Relaxed crystal structures

InSbBr6 (C2), relaxed in optB86b-vdW:
{"group": "C2", "cell": {"a": 6.88, "b": 11.93, "c": 6.73, "beta": 109.56}, "sites": [["In", "2a", 0, 0, 0], ["Sb", "2a", 0, 0.3327, 0], ["Br", "4c", 0.2395, 0.1594, 0.2555], ["Br", "4c", 0.2393, 0.9997, 0.7517], ["Br", "4c", 0.2425, 0.8404, 0.2517]]}

InSn2Br5 (I4/mcm), relaxed in optB86b-vdW:
{"group": "I4/mcm", "cell": {"a": 8.263, "c": 14.127}, "sites": [["In", "4a", 0, 0, 0.25], ["Sn", "8h", 0.1681, 0.6681, 0], ["Br", "4c", 0, 0, 0], ["Br", "16l", 0.1578, 0.6578, 0.3599]]}

TlInBr2 (Pmmn), relaxed in optB86b-vdW:
{"group": "Pmmn", "origin": 2, "cell": {"a": 4.429, "b": 4.794, "c": 12.314}, "sites": [["In", "2a", 0.25, 0.25, 0.1404], ["Br", "2a", 0.25, 0.25, 0.8943], ["Tl", "2b", 0.25, 0.75, 0.3576], ["Br", "2b", 0.25, 0.75, 0.6109]]}

TlInBr2 (Pmma), relaxed in optB86b-vdW:
{"group": "Pmma", "cell": {"a": 4.776, "b": 4.434, "c": 12.314}, "sites": [["In", "2e", 0.25, 0, 0.3938], ["Br", "2e", 0.25, 0, 0.1444], ["Tl", "2f", 0.25, 0.5, 0.8904], ["Br", "2f", 0.25, 0.5, 0.64]]}

In2IBr (Pmma), relaxed in optB86b-vdW:
{"group": "Pmma", "cell": {"a": 4.731, "b": 4.65, "c": 12.448}, "sites": [["In", "2e", 0.25, 0, 0.4014], ["I", "2e", 0.25, 0, 0.1468], ["In", "2f", 0.25, 0.5, 0.8929], ["Br", "2f", 0.25, 0.5, 0.6442]]}

NaInBr2 (Cmcm), relaxed in optB86b-vdW:
{"group": "Cmcm", "cell": {"a": 4.408, "b": 24.364, "c": 4.409}, "sites": [["In", "4c", 0, 0.445, 0.25], ["Br", "4c", 0, 0.3123, 0.25], ["Na", "4c", 0, 0.1926, 0.25], ["Br", "4c", 0, 0.0756, 0.25]]}

InGaBr2 (Pmma), relaxed in optB86b-vdW:
{"group": "Pmma", "cell": {"a": 4.494, "b": 4.399, "c": 11.944}, "sites": [["In", "2e", 0.25, 0, 0.3907], ["Br", "2e", 0.25, 0, 0.1379], ["Ga", "2f", 0.25, 0.5, 0.8978], ["Br", "2f", 0.25, 0.5, 0.6587]]}

KInBr2 (Cmcm), relaxed in optB86b-vdW:
{"group": "Cmcm", "cell": {"a": 4.533, "b": 25.481, "c": 4.667}, "sites": [["In", "4c", 0, 0.4458, 0.25], ["Br", "4c", 0, 0.3176, 0.25], ["K", "4c", 0, 0.188, 0.25], ["Br", "4c", 0, 0.0648, 0.25]]}

TlIn2Br3 (Cmcm), relaxed in optB86b-vdW:
{"group": "Cmcm", "cell": {"a": 4.46, "b": 36.919, "c": 4.722}, "sites": [["Tl", "4c", 0, 0.2978, 0.25], ["Br", "4c", 0, 0.2133, 0.25], ["In", "4c", 0, 0.6297, 0.25], ["Br", "4c", 0, 0.5479, 0.25], ["In", "4c", 0, 0.9649, 0.25], ["Br", "4c", 0, 0.8828, 0.25]]}

TlIn3Br4 (Pmmn), relaxed in optB86b-vdW:
{"group": "Pmmn", "origin": 2, "cell": {"a": 4.47, "b": 4.689, "c": 24.589}, "sites": [["Tl", "2a", 0.25, 0.25, 0.072], ["Br", "2a", 0.25, 0.25, 0.9451], ["In", "2b", 0.25, 0.75, 0.1808], ["Br", "2b", 0.25, 0.75, 0.3036], ["In", "2b", 0.25, 0.75, 0.6766], ["Br", "2b", 0.25, 0.75, 0.7999], ["In", "2a", 0.25, 0.25, 0.5716], ["Br", "2a", 0.25, 0.25, 0.4487]]}

TlIn3Br4 (Pmm2), relaxed in optB86b-vdW:
{"group": "Pmm2", "cell": {"a": 4.47, "b": 4.679, "c": 12.315}, "sites": [["In", "1a", 0, 0, 0.395], ["Br", "1a", 0, 0, 0.1426], ["In", "1b", 0, 0.5, 0.6053], ["Br", "1b", 0, 0.5, 0.8478], ["Tl", "1c", 0.5, 0, 0.8934], ["Br", "1c", 0.5, 0, 0.6374], ["In", "1d", 0.5, 0.5, 0.1097], ["Br", "1d", 0.5, 0.5, 0.3499]]}

TlIn3Br4 (Amm2), relaxed in optB86b-vdW:
{"group": "Amm2", "cell": {"a": 9.364, "b": 4.464, "c": 12.311}, "sites": [["Tl", "2a", 0, 0, 0.393], ["In", "2b", 0.5, 0, 0.3957], ["In", "4c", 0.254, 0, 0.6075], ["Br", "2a", 0, 0, 0.1338], ["Br", "2b", 0.5, 0, 0.1479], ["Br", "4c", 0.2546, 0, 0.8496]]}
